Relaxed structures: Cmcm DyCl3(001) on I-42d CuBSe2(110)

5 cells of DyCl3(001) on 3 of CuBSe2(110), with [1-10] along [1-11]; the film is strained by +1.4% and −4.5% in the plane and +1.8% along its normal. The learned potential PET-MAD placed the film on the substrate, for up to three pairs of terminations. DFT then relaxed up to 6 Å on each side of the interface, with the rest of the substrate held and the rest of the film rigid, and the same atoms of each slab alone.

The interface (30 B, 75 Cl, 30 Cu, 25 Dy and 60 Se atoms), relaxed in r2SCAN+rVV10:
220
Lattice="6.0952 0 0 1.4964 17.6979 0 0 0 56" pbc="T T F"
Se 5.229 0.95 7.561
Se 3.696 6.85 7.561
Se 2.163 12.749 7.561
Se 1.321 3.395 8.215
Se 5.883 9.294 8.215
Se 4.35 15.193 8.215
Cu 1.894 5.713 8.492
Cu 6.456 11.612 8.492
Cu 4.923 17.512 8.492
B 5.563 2.562 8.56
B 4.03 8.461 8.56
B 2.497 14.36 8.56
Cu 5.966 0.221 9.725
Cu 4.433 6.12 9.725
Cu 2.9 12.02 9.725
Se 4.337 3.617 9.756
Se 2.804 9.516 9.756
Se 7.366 15.415 9.756
B 2.36 2.938 9.935
B 0.827 8.837 9.935
B 5.389 14.736 9.935
Se 2.181 0.868 10.143
Se 0.648 6.767 10.143
Se 5.21 12.666 10.143
Se 1.467 3.819 11.635
Se 6.029 9.718 11.635
Se 4.496 15.617 11.635
Cu 5.363 2.962 11.817
B 1.508 5.894 11.814
Cu 3.83 8.861 11.817
B 6.07 11.793 11.814
Cu 2.297 14.76 11.817
B 4.537 17.693 11.814
Se 5.033 0.606 11.95
Se 3.499 6.506 11.95
Se 1.967 12.405 11.95
Se 1.989 0.601 13.494
Se 6.551 6.501 13.494
Se 5.018 12.4 13.494
B 0 0 13.666
Cu 2.281 2.95 13.666
B 4.562 5.899 13.666
Cu 0.748 8.849 13.666
B 3.029 11.799 13.666
Cu 5.31 14.748 13.666
Se 4.48 3.823 13.838
Se 2.947 9.722 13.838
Se 1.415 15.622 13.838
Se 5.247 0.873 15.358
Se 3.714 6.773 15.358
Se 2.181 12.672 15.358
Cu 3.048 0 15.53
B 5.329 2.95 15.53
Cu 1.515 5.899 15.53
B 3.796 8.849 15.53
Cu 6.077 11.799 15.53
B 2.263 14.748 15.53
Se 1.222 3.551 15.702
Se 5.785 9.45 15.702
Se 4.252 15.35 15.702
Se 4.27 3.551 17.223
Se 2.737 9.45 17.223
Se 7.299 15.35 17.223
Cu 0 0 17.395
B 2.281 2.95 17.395
Cu 4.562 5.899 17.395
B 0.748 8.849 17.395
Cu 3.029 11.799 17.395
B 5.31 14.748 17.395
Se 2.199 0.873 17.567
Se 0.666 6.773 17.567
Se 5.229 12.672 17.567
Se 1.433 3.823 19.087
Se 5.995 9.722 19.087
Se 4.462 15.622 19.087
B 3.048 0 19.259
Cu 5.329 2.95 19.259
B 1.515 5.899 19.259
Cu 3.796 8.849 19.259
B 6.077 11.799 19.259
Cu 2.263 14.748 19.259
Se 5.037 0.601 19.431
Se 3.503 6.501 19.431
Se 1.971 12.4 19.431
Se 1.982 0.589 20.986
Se 6.542 6.493 20.985
Se 5.012 12.387 20.988
Cu 2.291 2.948 21.119
B 4.543 5.88 21.112
Cu 0.752 8.854 21.129
B 3.011 11.776 21.112
Cu 5.317 14.747 21.121
B 7.574 17.675 21.108
Se 4.492 3.809 21.277
Se 2.958 9.706 21.282
Se 1.424 15.606 21.27
Se 5.228 0.866 22.776
Se 3.692 6.769 22.784
Se 2.165 12.669 22.783
B 2.329 14.747 22.948
B 5.396 2.941 22.955
B 3.859 8.846 22.97
Se 1.262 3.638 23.164
Se 5.819 9.541 23.181
Se 4.29 15.439 23.167
Cu 2.898 0.299 23.28
Cu 1.361 6.194 23.27
Cu 5.924 12.109 23.287
B 2.495 2.505 24.298
B 0.96 8.403 24.311
B 5.527 14.306 24.3
Cu 4.886 5.695 24.484
Cu 3.343 11.619 24.511
Cu 1.806 17.512 24.501
Se 4.351 3.351 24.671
Se 2.805 9.27 24.683
Se 7.375 15.166 24.657
Se 2.109 0.971 25.422
Se 0.583 6.852 25.417
Se 5.146 12.777 25.435
Cl 2.281 11.333 27.83
Cl 5.087 0.702 27.869
Cl 4.152 4.302 27.897
Cl 3.276 7.797 27.923
Cl 1.44 14.907 27.955
Cl 1.326 3.495 29.347
Cl 5.577 10.57 29.348
Cl 6.501 7.052 29.37
Cl 4.662 14.129 29.358
Cl 3.747 17.662 29.362
Dy 3.654 2.232 29.517
Dy 1.818 9.313 29.535
Dy 6.97 12.846 29.53
Dy 2.718 5.776 29.569
Dy 6.07 16.397 29.573
Cl 5.328 0.802 31.111
Cl 4.401 4.319 31.117
Cl 3.478 7.87 31.136
Cl 2.569 11.413 31.088
Cl 1.634 14.931 31.144
Cl 2.461 1.92 32.207
Cl 1.532 5.455 32.212
Cl 6.716 9.007 32.208
Cl 5.792 12.529 32.208
Cl 4.87 16.083 32.211
Dy 4.16 0.481 33.792
Cl 5.519 2.747 33.792
Dy 3.24 4.021 33.792
Cl 4.599 6.286 33.792
Dy 2.321 7.56 33.792
Cl 3.679 9.826 33.792
Dy 1.401 11.1 33.792
Cl 2.76 13.365 33.792
Dy 6.576 14.639 33.792
Cl 1.84 16.905 33.792
Cl 2.465 1.921 35.368
Cl 1.545 5.46 35.368
Cl 6.721 9 35.368
Cl 5.801 12.54 35.368
Cl 4.881 16.079 35.368
Cl 5.288 0.782 36.527
Cl 4.368 4.321 36.527
Cl 3.448 7.861 36.527
Cl 2.529 11.4 36.527
Cl 1.609 14.94 36.527
Dy 3.596 2.221 38.103
Cl 1.315 3.495 38.104
Dy 2.676 5.76 38.103
Cl 6.49 7.034 38.104
Dy 1.756 9.3 38.103
Cl 5.57 10.574 38.104
Dy 6.932 12.84 38.103
Cl 4.65 14.113 38.104
Dy 6.012 16.379 38.103
Cl 3.731 17.653 38.104
Cl 5.293 0.783 39.675
Cl 4.374 4.323 39.675
Cl 3.454 7.862 39.675
Cl 2.534 11.402 39.675
Cl 1.614 14.941 39.675
Cl 2.46 1.919 40.834
Cl 1.541 5.458 40.834
Cl 6.716 8.998 40.834
Cl 5.796 12.537 40.834
Cl 4.877 16.077 40.834
Dy 4.16 0.481 42.406
Cl 5.519 2.747 42.406
Dy 3.24 4.021 42.406
Cl 4.599 6.286 42.406
Dy 2.321 7.56 42.406
Cl 3.679 9.826 42.406
Dy 1.401 11.1 42.406
Cl 2.76 13.365 42.406
Dy 6.576 14.639 42.406
Cl 1.84 16.905 42.406
Cl 2.471 1.92 43.999
Cl 1.551 5.46 43.999
Cl 6.727 8.999 43.999
Cl 5.807 12.539 43.999
Cl 4.887 16.079 43.999
Cl 5.335 0.789 45.137
Cl 4.415 4.328 45.137
Cl 3.496 7.868 45.137
Cl 2.576 11.408 45.137
Cl 1.656 14.947 45.137
Dy 3.656 2.231 46.7
Dy 2.736 5.771 46.7
Dy 1.817 9.311 46.7
Dy 6.992 12.85 46.7
Dy 6.072 16.39 46.7
Cl 1.333 3.499 46.853
Cl 6.509 7.039 46.853
Cl 5.589 10.578 46.853
Cl 4.669 14.118 46.853
Cl 3.75 17.657 46.853
Cl 5.047 0.714 48.398
Cl 4.127 4.254 48.398
Cl 3.208 7.793 48.398
Cl 2.288 11.333 48.398
Cl 1.368 14.872 48.398

The strained slab of Cmcm DyCl3(001) alone (75 Cl and 25 Dy atoms), relaxed in r2SCAN+rVV10:
100
Lattice="6.0952 0 0 1.4964 17.6979 0 0 0 34.56" pbc="T T F"
Cl 5.008 0.699 7.022
Cl 4.09 4.239 7.023
Cl 3.174 7.779 7.024
Cl 2.253 11.319 7.022
Cl 1.332 14.858 7.022
Cl 1.294 3.486 8.558
Cl 6.471 7.026 8.558
Cl 5.552 10.565 8.556
Cl 4.632 14.104 8.555
Cl 3.71 17.643 8.557
Dy 3.62 2.218 8.712
Dy 2.702 5.758 8.712
Dy 1.784 9.298 8.712
Dy 6.959 12.837 8.711
Dy 6.037 16.376 8.711
Cl 5.301 0.775 10.274
Cl 4.383 4.315 10.275
Cl 3.464 7.855 10.274
Cl 2.544 11.396 10.275
Cl 1.623 14.935 10.274
Cl 2.443 1.915 11.391
Cl 1.523 5.455 11.391
Cl 6.699 8.994 11.391
Cl 5.779 12.534 11.39
Cl 4.86 16.073 11.39
Dy 4.137 0.474 12.977
Cl 5.496 2.74 12.977
Dy 3.217 4.014 12.977
Cl 4.576 6.279 12.977
Dy 2.297 7.553 12.977
Cl 3.656 9.819 12.977
Dy 1.377 11.093 12.977
Cl 2.736 13.358 12.977
Dy 6.553 14.633 12.977
Cl 1.817 16.898 12.977
Cl 2.442 1.914 14.553
Cl 1.522 5.453 14.553
Cl 6.697 8.993 14.553
Cl 5.777 12.533 14.553
Cl 4.858 16.072 14.553
Cl 5.264 0.775 15.712
Cl 4.345 4.314 15.712
Cl 3.425 7.854 15.712
Cl 2.505 11.393 15.712
Cl 1.585 14.933 15.712
Dy 3.572 2.214 17.288
Cl 1.291 3.488 17.288
Dy 2.653 5.753 17.288
Cl 6.466 7.027 17.288
Dy 1.733 9.293 17.288
Cl 5.547 10.567 17.288
Dy 6.908 12.833 17.288
Cl 4.627 14.106 17.288
Dy 5.989 16.372 17.288
Cl 3.707 17.646 17.288
Cl 5.27 0.776 18.859
Cl 4.35 4.316 18.859
Cl 3.43 7.855 18.859
Cl 2.511 11.395 18.859
Cl 1.591 14.934 18.859
Cl 2.437 1.912 20.019
Cl 1.517 5.451 20.019
Cl 6.693 8.991 20.019
Cl 5.773 12.53 20.019
Cl 4.853 16.07 20.019
Dy 4.137 0.474 21.59
Cl 5.496 2.74 21.59
Dy 3.217 4.014 21.59
Cl 4.576 6.279 21.59
Dy 2.297 7.553 21.59
Cl 3.656 9.819 21.59
Dy 1.377 11.093 21.59
Cl 2.736 13.358 21.59
Dy 6.553 14.633 21.59
Cl 1.817 16.898 21.59
Cl 2.448 1.913 23.183
Cl 1.528 5.453 23.183
Cl 6.703 8.992 23.183
Cl 5.784 12.532 23.183
Cl 4.864 16.072 23.183
Cl 5.312 0.782 24.322
Cl 4.392 4.321 24.322
Cl 3.472 7.861 24.322
Cl 2.553 11.4 24.322
Cl 1.633 14.94 24.322
Dy 3.633 2.224 25.884
Dy 2.713 5.764 25.884
Dy 1.793 9.304 25.884
Dy 6.969 12.843 25.884
Dy 6.049 16.383 25.884
Cl 1.31 3.492 26.037
Cl 6.486 7.032 26.037
Cl 5.566 10.571 26.037
Cl 4.646 14.111 26.037
Cl 3.726 17.65 26.037
Cl 5.024 0.707 27.582
Cl 4.104 4.247 27.582
Cl 3.184 7.786 27.582
Cl 2.264 11.326 27.582
Cl 1.345 14.865 27.582
